Relaxed structures from a DFT study of these cases:
- an O vacancy with added 2 H near the interface of amorphous HfO2 on amorphous InGa3Zn2O8
- an O vacancy near the interface of amorphous HfO2 on amorphous InGa3Zn2O8

They can include metastable forms and reference structures, such as a clean host or a free molecule. Learned potentials proposed many of the starting structures, and made any amorphous part.

A periodic cell (Ga30H2Hf40In10O159Zn20), relaxed in r2SCAN:
261
Lattice="11 0 0 0 11 0 0 0 25.96" pbc="T T T"
O 6.239 8.424 0.006
Ga 0.801 4.884 0.189
O 0.531 1.34 0.366
Ga 1.77 9.397 0.591
O 4.284 0.009 0.653
O 4.468 5.773 0.732
O 0.445 8.133 0.85
O 10.22 5.892 0.949
O 3.406 8.491 0.938
Zn 4.744 1.912 0.979
In 9.681 2.477 1.088
O 7.668 10.011 1.297
Zn 7.25 0.882 1.706
O 1.776 5.579 1.666
O 7.141 5.876 1.697
Zn 7.033 8.03 1.774
In 9.747 9.873 1.824
Zn 5.655 4.589 2.01
O 0.977 10.416 1.963
Ga 1.324 1.322 2.116
O 3.079 2.049 2.084
O 6.258 2.657 2.097
Ga 4.438 9.812 2.108
O 0.538 3.111 2.292
Ga 0.491 6.858 2.283
O 8.954 7.842 2.369
O 9.261 0.936 2.52
Ga 8.845 5.76 2.536
In 3.437 6.769 2.518
Zn 2.511 3.862 2.561
O 8.993 3.836 2.671
O 5.199 8.095 2.867
O 5.707 0.11 2.972
O 1.7 7.952 3.155
O 4.154 4.795 3.261
O 3.262 10.301 3.444
Zn 7.519 2.968 3.593
O 10.555 5.904 3.572
Zn 3.966 1.106 3.682
Ga 10.902 4.088 3.76
Ga 1.458 9.755 3.785
O 10.286 9.704 3.971
O 1.096 0.925 4.061
O 8.096 6.172 4.306
In 9.051 8.039 4.55
Ga 6.649 10.734 4.471
In 10.021 0.801 4.587
O 1.722 4.084 4.569
Ga 5.541 7.906 4.692
O 7.091 8.992 4.693
O 3.283 6.611 4.783
O 7.934 0.997 5.002
O 3.754 2.422 4.997
O 10.241 2.974 5.093
O 6.61 3.655 5.082
Ga 3.438 4.79 5.058
Ga 7.202 5.274 5.603
O 1.539 9.267 5.606
In 1.746 2.23 5.714
O 5.89 6.534 5.843
Ga 2.617 7.846 5.929
O 4.312 8.734 5.862
O 5.696 0.337 5.973
Zn 5.129 2.937 6.173
O 10.533 0.325 6.641
O 9.495 8.183 6.571
Zn 10.988 9.409 6.728
Ga 7.345 1.098 6.792
Ga 10.079 3.77 6.77
O 3.979 4.467 6.831
O 10.537 5.566 6.768
Ga 4.695 10.164 6.933
H 2.101 1.248 7.128
O 8.152 4.986 7.197
O 0.837 3.459 7.463
Zn 5.635 7.421 7.512
O 6.26 2.335 7.606
O 9.001 2.414 7.595
Ga 9.204 6.646 7.598
O 2.107 7.216 7.586
H 3.279 10.675 7.555
Zn 1.155 5.479 7.815
O 5.816 9.329 8.044
O 8.06 10.881 8.027
Ga 9.734 0.757 8.219
O 7.532 7.337 8.364
O 0.567 9.592 8.638
Ga 4.157 4.654 8.749
In 7.633 3.602 8.756
Ga 7.552 9.192 8.796
Zn 1.695 2.513 8.852
O 4.55 6.605 8.903
Ga 2.286 10.202 8.918
O 3.705 2.833 9.115
Zn 5.373 1.724 9.204
O 10.246 6.749 9.21
Ga 2.791 7.248 9.366
O 2.385 5.341 9.516
O 5.953 4.568 9.567
O 3.446 9.017 9.668
O 1.872 0.708 9.812
Ga 10.788 8.496 9.94
O 9.856 0.987 10.047
O 9.037 9.204 10.079
O 7.067 2.044 10.186
In 6.357 6.566 10.192
O 4.633 0.469 10.368
O 6.496 8.819 10.449
O 8.87 4.094 10.479
O 1.362 7.668 10.611
O 1.194 3.013 10.726
Ga 9.593 5.803 10.685
Ga 4.868 9.704 10.726
Zn 0.445 0.306 11.05
Ga 8.248 0.898 11.013
In 3.224 1.918 11.111
O 8.176 6.773 11.24
Ga 1.867 4.726 11.3
Zn 7.328 3.473 11.669
O 3.555 3.953 11.664
O 0.025 5.199 11.676
Ga 8.026 8.736 11.665
O 0.13 9.508 11.838
O 5.133 6.648 11.895
In 10.352 3.037 12.031
O 7.717 10.614 12.197
O 8.394 2.028 12.527
Ga 4.715 5.017 12.515
Ga 1.171 7.952 12.48
O 4.702 9.389 12.481
O 0.058 1.174 12.767
O 2.152 6.235 12.827
O 2.911 0.874 12.867
O 6.229 4.099 13.001
Zn 5.797 7.969 13.241
O 1.294 3.585 13.358
O 10.64 7.306 13.389
O 7.689 8.224 13.387
Zn 10.414 10.333 13.441
Zn 3.49 10.148 13.642
O 9.724 4.129 13.801
Hf 0.303 5.419 13.854
O 2.153 8.569 14.03
Hf 7.451 0.733 14.095
Hf 1.626 1.806 14.099
O 4.296 5.188 14.37
Zn 8.982 7.391 14.539
O 5.77 1.972 14.716
Hf 3.198 6.872 14.708
O 8.976 10.626 14.725
O 4.952 7.878 14.982
O 0.579 10.755 15.022
Hf 5.727 3.963 15.052
O 8.498 2.079 15.338
O 6.152 10.56 15.278
O 1.687 5.612 15.372
O 3.089 2.396 15.474
O 3.306 10.544 15.52
O 7.326 5.008 15.59
O 10.089 5.9 15.593
O 0.457 2.136 15.755
Hf 9.13 4.047 15.794
Hf 9.982 0.814 16.097
Hf 4.63 0.935 16.112
O 7.97 7.835 16.155
Hf 1.581 9.418 16.156
Hf 6.186 8.812 16.433
O 2.719 7.647 16.598
O 0.001 8.069 16.687
O 5.405 3.939 17.05
O 10.96 4.077 17.042
Hf 1.854 2.969 17.125
Hf 0.676 6.159 17.063
O 10.15 10.348 17.487
O 5.967 1.193 17.609
O 5.491 7.157 17.576
O 8.451 4.243 17.723
Hf 9.145 8.464 17.734
Hf 6.854 5.585 17.81
O 3.51 1.847 17.872
O 9.538 1.8 17.872
O 4.948 9.697 17.907
O 7.506 9.668 17.898
O 2.157 10.077 17.886
O 2.177 4.805 18.01
Hf 3.691 8.06 18.436
O 1.07 1.785 18.55
O 8.241 6.821 18.687
Hf 5.271 2.818 18.806
Hf 10.069 3.621 18.896
O 10.752 5.749 18.899
O 1.661 7.509 18.993
Hf 10.064 0.387 19.247
Hf 6.404 10.92 19.204
Hf 2.673 0.494 19.306
O 6.115 4.723 19.449
O 10.131 8.43 19.543
O 3.834 6.418 19.655
O 6.913 2.079 19.797
Hf 1.774 5.613 19.915
O 4.622 0.927 19.981
O 3.263 9.407 20.089
O 8.347 10.796 20.104
O 0.778 10.774 20.163
O 0.73 3.894 20.329
O 8.881 4.51 20.286
O 9.88 2.053 20.441
O 4.174 3.442 20.431
Hf 9.448 6.5 20.447
Hf 0.965 8.765 20.507
O 6.119 9.752 20.921
O 2.354 1.591 21.125
Hf 4.715 5.327 21.19
Hf 7.561 3.291 21.26
O 0.389 6.79 21.27
O 8.041 7.699 21.316
Hf 0.554 2.28 21.525
O 2.641 5.61 21.748
Hf 8.08 9.643 21.8
Hf 4.357 9.064 21.871
O 10.246 9.49 21.928
Hf 4.185 2.02 22.005
O 6.61 4.928 21.998
O 5.261 7.195 22.003
O 2.261 8.454 22.151
O 6.193 2.167 22.499
O 9.104 5.752 22.498
O 4.216 10.982 22.531
O 8.669 2.821 22.903
O 4.205 3.985 22.907
Hf 7.197 6.711 22.949
O 0.461 3.477 23.123
Hf 1.6 6.782 23.075
O 0.413 0.945 23.233
O 7.111 8.755 23.456
O 8.639 10.776 23.48
Hf 10.631 10.172 23.738
Hf 9.646 4.365 23.825
O 3.135 1.736 24.028
O 0.314 8.234 23.974
O 4.231 8.94 24.024
Hf 7.068 2.246 24.395
O 3.061 6.379 24.412
O 0.263 5.814 24.504
O 5.745 5.996 24.467
Hf 3.892 10.879 24.567
O 6.055 0.353 24.688
Hf 1.233 2.193 24.678
O 8.395 6.726 24.749
Hf 4.094 4.51 24.787
O 7.995 4 25.005
O 1.899 10.331 24.988
Hf 7.458 9.972 25.123
O 5.392 3.044 25.41
Hf 10.151 7.39 25.388
Hf 4.582 7.482 25.379
O 10.621 3.529 25.518
O 2.279 3.851 25.492
O 9.564 9.454 25.497
Zn 7.184 5.547 25.788
O 8.187 1.362 25.883

A periodic cell (Ga30H2Hf40In10O159Zn20), relaxed in r2SCAN:
261
Lattice="11 0 0 0 11 0 0 0 25.96" pbc="T T T"
O 6.267 8.378 0.041
Ga 0.859 4.85 0.169
O 0.611 1.325 0.366
Ga 1.798 9.358 0.579
O 4.291 0.017 0.657
O 4.518 5.759 0.765
O 0.473 8.094 0.827
O 3.45 8.473 0.904
Zn 4.797 1.909 0.969
O 10.264 5.843 0.958
In 9.737 2.428 1.077
O 7.688 9.98 1.312
O 1.833 5.535 1.644
Zn 7.281 0.866 1.671
O 7.17 5.822 1.721
Zn 7.041 7.985 1.837
In 9.767 9.82 1.804
O 1.008 10.383 1.955
Ga 1.402 1.285 2.099
O 6.295 2.641 2.104
Ga 4.497 9.77 2.07
O 3.155 2.061 2.159
Zn 5.692 4.578 2.158
O 0.621 3.059 2.323
Ga 0.53 6.794 2.254
O 8.992 7.781 2.334
O 9.318 0.901 2.503
Ga 8.895 5.724 2.516
In 3.499 6.794 2.503
Zn 2.562 3.889 2.612
O 9.069 3.786 2.692
O 5.215 8.12 2.933
O 5.762 0.091 2.955
O 1.747 7.896 3.077
O 4.154 4.882 3.376
O 3.295 10.219 3.395
Zn 4.031 1.012 3.604
Zn 7.606 2.855 3.613
O 10.648 5.843 3.587
Ga 10.889 4.024 3.732
Ga 1.509 9.662 3.744
O 10.272 9.648 3.924
O 1.18 0.853 4.052
O 8.199 6.121 4.276
Ga 6.8 10.719 4.401
In 9.075 7.994 4.543
In 10.092 0.723 4.563
O 1.894 4.033 4.625
O 7.145 8.969 4.627
Ga 5.437 8.089 4.842
O 6.487 3.74 4.859
O 3.317 6.846 4.901
O 8.009 1.06 4.958
O 10.35 2.901 5.084
Ga 3.404 5.065 5.169
O 3.934 1.801 5.342
Ga 7.176 5.286 5.491
O 1.43 9.194 5.54
In 1.9 2.117 5.576
H 5.052 0.858 5.732
O 5.87 6.552 5.759
O 5.843 0.239 5.918
Zn 5.158 3.113 6.128
Ga 2.7 8.059 6.126
O 4.308 8.993 6.077
O 10.494 0.192 6.577
O 9.627 7.886 6.553
Ga 7.567 1.143 6.831
O 3.971 4.488 6.848
Zn 10.963 9.296 6.767
Ga 10.357 3.399 6.864
O 8.063 4.978 7.087
O 0.982 2.594 7.335
O 10.619 5.135 7.312
H 2.405 10.8 7.276
Ga 4.977 10.264 7.443
O 6.34 2.371 7.453
Zn 5.825 7.211 7.538
O 9.075 2.289 7.63
Ga 9.2 6.442 7.648
O 6.331 9.043 7.576
O 2.045 7.453 7.748
O 8.16 10.84 8.065
Ga 9.899 0.538 8.3
Zn 0.972 5.887 8.366
O 7.659 7.126 8.568
In 7.623 3.596 8.674
O 0.337 9.832 8.729
Ga 4.158 4.639 8.841
Ga 7.658 9.085 8.814
Ga 2.204 10.37 8.751
Zn 5.249 1.318 8.874
O 4.582 6.608 8.908
Zn 1.754 2.56 9.029
O 3.75 2.799 9.114
O 10.331 6.835 9.279
Ga 2.922 7.402 9.444
O 3.524 9.212 9.491
O 5.959 4.551 9.642
O 2.415 5.422 9.625
O 2.012 0.721 9.976
O 7.067 2.001 10.002
O 9.887 0.999 10.112
Ga 10.806 8.631 10.062
O 9.01 9.2 10.163
In 6.372 6.545 10.276
O 8.811 4.171 10.425
O 6.428 8.848 10.394
O 1.462 7.847 10.636
O 4.952 0.607 10.709
O 1.039 3.107 10.713
Ga 9.538 5.872 10.708
Ga 4.831 9.801 10.763
Ga 8.196 0.902 10.94
Zn 0.519 0.434 11.137
In 3.441 1.907 11.171
Ga 1.814 4.706 11.417
O 8.159 6.825 11.364
Zn 7.075 3.39 11.47
O 3.542 3.956 11.647
O 10.971 5.297 11.7
Ga 7.937 8.782 11.706
O 5.069 6.661 11.895
O 0.145 9.585 11.874
In 10.186 3.094 11.955
O 7.68 10.647 12.183
O 4.484 9.293 12.447
O 8.269 2.076 12.453
Ga 4.675 5.033 12.53
Ga 1.183 8.02 12.52
O 10.985 1.29 12.822
O 2.85 0.926 12.911
O 6.198 4.101 12.949
O 2.13 6.303 12.851
Zn 5.697 7.995 13.244
O 1.346 3.732 13.288
O 10.609 7.392 13.413
O 7.574 8.293 13.433
Zn 10.389 10.396 13.45
Zn 3.439 10.203 13.672
O 9.743 4.127 13.803
Hf 0.251 5.491 13.855
Hf 7.417 0.775 14.059
Hf 1.576 1.957 14.053
O 2.113 8.6 14.104
O 4.285 5.205 14.381
Zn 8.928 7.448 14.524
O 5.732 1.996 14.685
Hf 3.168 6.884 14.732
O 8.933 10.658 14.709
Hf 5.747 3.987 15.02
O 4.91 7.903 15.005
O 0.534 10.761 15.054
O 8.467 2.107 15.313
O 6.119 10.59 15.264
O 1.655 5.619 15.373
O 3.041 2.423 15.482
O 7.335 5.034 15.566
O 10.066 5.924 15.597
O 3.301 10.555 15.56
O 0.411 2.185 15.719
Hf 9.135 4.058 15.79
Hf 9.954 0.831 16.08
Hf 4.605 0.973 16.101
O 7.948 7.849 16.163
Hf 1.552 9.434 16.162
Hf 6.169 8.844 16.426
O 2.679 7.632 16.622
O 10.982 8.081 16.705
O 5.412 3.925 17.014
Hf 1.828 2.973 17.128
O 10.952 4.094 17.051
Hf 0.674 6.178 17.07
O 10.127 10.364 17.482
O 5.946 1.191 17.605
O 5.476 7.168 17.563
O 8.436 4.255 17.709
Hf 9.133 8.474 17.737
Hf 6.846 5.61 17.787
O 9.519 1.815 17.862
O 3.493 1.861 17.881
O 4.947 9.693 17.936
O 7.497 9.688 17.892
O 2.155 10.057 17.909
O 2.176 4.803 18.015
Hf 3.678 8.068 18.436
O 1.044 1.759 18.539
O 8.235 6.828 18.683
Hf 5.271 2.829 18.787
Hf 10.046 3.63 18.888
O 10.747 5.749 18.904
O 1.65 7.503 19.004
Hf 10.061 0.399 19.234
Hf 6.397 10.92 19.204
Hf 2.666 0.486 19.306
O 6.076 4.753 19.411
O 10.128 8.428 19.544
O 3.829 6.435 19.667
O 6.91 2.083 19.785
Hf 1.772 5.606 19.917
O 4.62 0.919 19.986
O 3.253 9.405 20.103
O 8.351 10.791 20.111
O 0.763 10.779 20.174
O 0.721 3.884 20.322
O 8.854 4.514 20.268
O 9.85 2.064 20.444
O 4.18 3.431 20.423
Hf 9.453 6.493 20.44
Hf 0.962 8.762 20.512
O 6.128 9.736 20.928
O 2.352 1.59 21.126
Hf 4.732 5.312 21.166
Hf 7.598 3.248 21.266
O 0.396 6.781 21.275
O 8.042 7.677 21.318
Hf 0.545 2.272 21.516
O 2.65 5.584 21.746
Hf 8.083 9.622 21.798
Hf 4.364 9.038 21.867
O 10.247 9.466 21.928
Hf 4.201 1.994 21.985
O 6.627 4.892 21.976
O 5.279 7.168 22.013
O 2.271 8.436 22.16
O 6.216 2.131 22.495
O 9.123 5.717 22.483
O 4.226 10.956 22.526
O 8.693 2.797 22.921
O 4.227 3.958 22.896
Hf 7.219 6.666 22.944
O 0.467 3.458 23.121
Hf 1.62 6.759 23.071
O 0.419 0.919 23.227
O 7.156 8.7 23.482
O 8.641 10.753 23.483
Hf 10.635 10.145 23.732
Hf 9.65 4.36 23.849
O 3.156 1.706 24.015
O 0.308 8.2 23.965
O 4.271 8.916 24.023
Hf 7.104 2.196 24.385
O 3.085 6.349 24.416
O 0.292 5.786 24.508
O 5.772 5.949 24.467
Hf 3.912 10.853 24.562
O 6.078 0.313 24.698
Hf 1.264 2.17 24.651
O 8.433 6.615 24.748
Hf 4.134 4.476 24.77
O 8.016 3.943 25.032
O 1.924 10.292 24.976
Hf 7.472 9.925 25.136
O 5.422 3.004 25.387
Hf 4.616 7.444 25.367
Hf 10.166 7.354 25.386
O 10.659 3.5 25.523
O 2.322 3.812 25.475
O 9.572 9.414 25.494
Zn 7.179 5.483 25.814
O 8.232 1.317 25.879

A periodic cell (Ga30H2Hf40In10O159Zn20, charge +1, net moment 1 μB), relaxed in r2SCAN:
261
Lattice="11 0 0 0 11 0 0 0 25.96" pbc="T T T"
O 8.17 1.435 0.004
O 6.223 8.403 0.004
Ga 0.817 4.88 0.152
O 0.613 1.343 0.392
Ga 1.784 9.401 0.559
O 4.221 0.034 0.705
Zn 4.72 1.928 0.793
O 4.449 5.799 0.784
O 10.239 5.883 0.942
O 0.353 8.23 0.882
O 3.407 8.519 0.968
In 9.755 2.431 1.103
O 7.698 9.945 1.28
O 1.769 5.617 1.632
Zn 7.305 0.819 1.702
O 7.128 5.837 1.672
Zn 7.024 8.014 1.777
In 9.779 9.788 1.786
O 1.185 10.434 1.98
Ga 1.448 1.323 2.116
O 3.165 2.149 2.126
Zn 5.611 4.651 2.062
Ga 4.441 9.89 2.186
O 6.032 2.662 2.293
O 0.581 3.103 2.31
Ga 0.45 6.851 2.256
O 8.952 7.76 2.361
O 9.308 0.85 2.494
Zn 2.506 3.962 2.529
Ga 8.808 5.719 2.527
In 3.426 6.833 2.531
O 8.999 3.788 2.694
O 5.204 8.146 2.888
O 5.802 0.109 2.984
O 1.665 7.937 3.131
Zn 4.614 1.788 3.447
O 4.133 4.862 3.362
O 10.552 5.888 3.595
Zn 7.551 2.931 3.679
Ga 10.863 4.066 3.731
O 3.371 10.259 3.696
Ga 1.439 9.707 3.769
O 10.359 9.614 3.915
O 1.104 0.863 4.021
O 8.05 6.084 4.296
Ga 6.832 10.676 4.44
In 9.142 7.899 4.521
In 10.037 0.712 4.551
O 1.836 4.049 4.561
O 7.223 8.921 4.642
Ga 5.578 7.975 4.71
O 3.179 6.745 4.842
O 7.969 1.077 4.961
O 6.418 3.656 5.034
O 10.334 2.914 5.069
Ga 3.391 4.993 5.138
O 3.776 1.605 5.276
In 1.736 2.171 5.511
Ga 3.99 10.675 5.469
Ga 7.072 5.266 5.594
O 1.634 9.386 5.627
O 5.818 0.077 5.948
O 5.796 6.577 5.854
O 4.356 8.862 5.896
Ga 2.677 7.955 6.074
Zn 5.028 2.891 6.213
O 9.747 7.904 6.494
O 10.553 0.227 6.565
Ga 7.38 1.053 6.786
Ga 10.291 3.463 6.841
O 3.92 4.391 6.805
Zn 0.036 9.332 6.765
O 8.044 5.038 7.155
O 10.596 5.199 7.227
H 5.84 10.002 7.245
O 0.914 2.644 7.328
H 2.99 10.826 7.383
Zn 5.606 7.598 7.492
O 6.258 2.277 7.554
O 9.007 2.326 7.581
Ga 9.169 6.539 7.622
O 2.066 7.418 7.714
O 8.155 10.819 7.967
O 5.863 9.454 8.054
Ga 9.841 0.663 8.208
Zn 0.955 5.876 8.318
O 7.559 7.389 8.336
In 7.655 3.61 8.692
O 0.516 9.757 8.678
Ga 4.158 4.693 8.765
Ga 7.589 9.216 8.838
Ga 2.329 10.34 8.773
O 4.56 6.662 8.851
Zn 1.745 2.61 8.981
O 3.739 2.866 9.107
Zn 5.4 1.703 9.174
O 10.285 6.834 9.231
O 5.962 4.592 9.519
Ga 2.887 7.383 9.452
O 2.416 5.424 9.591
O 3.465 9.161 9.644
O 1.974 0.751 9.879
O 9.901 0.995 10.035
Ga 10.822 8.633 10.009
O 7.128 2.068 10.119
In 6.374 6.586 10.149
O 9.037 9.246 10.131
O 8.875 4.151 10.431
O 6.477 8.841 10.44
O 4.788 0.57 10.516
O 1.395 7.742 10.629
O 1.181 3.095 10.749
Ga 9.59 5.856 10.702
Ga 4.868 9.773 10.737
Ga 8.283 0.916 10.988
Zn 0.513 0.375 11.057
In 3.313 1.929 11.161
O 8.166 6.819 11.227
Ga 1.891 4.755 11.417
Zn 7.32 3.482 11.606
O 3.595 3.966 11.668
O 0.013 5.26 11.692
Ga 7.995 8.773 11.685
O 5.125 6.664 11.84
O 0.158 9.564 11.847
In 10.329 3.088 12.014
O 7.698 10.654 12.187
O 8.402 2.062 12.494
Ga 4.763 5.038 12.504
Ga 1.182 7.996 12.502
O 4.643 9.371 12.469
O 0.065 1.234 12.766
O 2.155 6.27 12.834
O 2.913 0.906 12.912
O 6.279 4.13 12.982
Zn 5.765 7.974 13.218
O 1.327 3.666 13.325
O 10.636 7.358 13.401
O 7.654 8.243 13.396
Zn 10.426 10.392 13.437
Zn 3.494 10.174 13.664
O 9.743 4.146 13.813
Hf 0.285 5.467 13.869
Hf 7.445 0.761 14.079
Hf 1.615 1.879 14.086
O 2.151 8.586 14.059
O 4.324 5.211 14.353
Zn 8.97 7.424 14.538
O 5.761 1.999 14.692
Hf 3.205 6.883 14.718
O 8.976 10.654 14.706
Hf 5.76 3.99 15.036
O 4.952 7.896 14.976
O 0.587 10.788 15.03
O 8.489 2.103 15.328
O 6.154 10.588 15.266
O 1.688 5.624 15.376
O 3.071 2.416 15.481
O 3.324 10.549 15.546
O 7.35 5.033 15.593
O 10.093 5.922 15.605
O 0.432 2.187 15.732
Hf 9.15 4.055 15.806
Hf 9.979 0.835 16.085
Hf 4.627 0.967 16.098
O 7.968 7.848 16.157
Hf 1.58 9.437 16.155
Hf 6.188 8.836 16.42
O 2.717 7.652 16.604
O 0.006 8.086 16.691
O 5.418 3.95 17.029
Hf 1.849 2.983 17.129
O 10.968 4.099 17.058
Hf 0.69 6.181 17.071
O 10.154 10.365 17.476
O 5.965 1.207 17.598
O 5.495 7.174 17.563
O 8.456 4.259 17.73
Hf 9.15 8.48 17.727
Hf 6.863 5.609 17.796
O 9.54 1.819 17.862
O 3.511 1.861 17.874
O 4.96 9.706 17.918
O 7.515 9.691 17.881
O 2.163 10.068 17.899
O 2.189 4.812 18.016
Hf 3.698 8.073 18.429
O 1.07 1.778 18.546
O 8.248 6.838 18.687
Hf 5.278 2.835 18.787
Hf 10.067 3.637 18.899
O 10.76 5.76 18.909
O 1.665 7.511 18.992
Hf 10.065 0.401 19.233
Hf 6.403 10.925 19.185
Hf 2.678 0.496 19.299
O 6.111 4.744 19.433
O 10.138 8.443 19.539
O 3.841 6.432 19.65
O 6.915 2.094 19.787
Hf 1.78 5.615 19.914
O 4.628 0.933 19.984
O 3.267 9.412 20.094
O 8.347 10.805 20.095
O 0.773 10.788 20.172
O 0.74 3.892 20.33
O 8.886 4.526 20.298
O 9.877 2.065 20.433
O 4.181 3.443 20.419
Hf 9.453 6.516 20.445
Hf 0.975 8.774 20.492
O 6.116 9.75 20.902
O 2.367 1.58 21.134
Hf 7.576 3.286 21.249
Hf 4.729 5.328 21.159
O 0.394 6.801 21.273
O 8.04 7.702 21.323
Hf 0.564 2.268 21.509
O 2.655 5.618 21.744
Hf 8.064 9.655 21.785
Hf 4.366 9.055 21.865
O 10.224 9.49 21.928
Hf 4.208 2.007 21.979
O 6.616 4.922 21.992
O 5.266 7.187 21.998
O 2.266 8.463 22.148
O 6.212 2.157 22.503
O 9.109 5.761 22.521
O 4.236 10.973 22.543
O 8.699 2.79 22.884
O 4.206 3.967 22.887
Hf 7.191 6.708 22.942
O 0.502 3.467 23.111
Hf 1.609 6.793 23.06
O 0.407 0.946 23.237
O 7.067 8.763 23.43
O 8.602 10.8 23.478
Hf 10.617 10.17 23.72
Hf 9.682 4.338 23.788
O 0.324 8.236 23.981
O 4.226 8.921 24.03
O 3.171 1.728 24.054
Hf 7.119 2.236 24.373
O 3.052 6.367 24.422
O 0.259 5.811 24.489
O 5.723 5.99 24.476
Hf 3.904 10.856 24.562
Hf 1.266 2.177 24.666
Hf 4.103 4.518 24.742
O 6.056 0.355 24.753
O 8.36 6.797 24.765
O 8.01 4.021 24.938
O 1.904 10.328 24.956
Hf 7.441 9.916 25.101
O 5.451 3.088 25.391
Hf 10.141 7.382 25.366
Hf 4.562 7.474 25.406
O 9.542 9.454 25.448
O 10.637 3.508 25.509
O 2.301 3.845 25.489
Zn 7.186 5.533 25.76
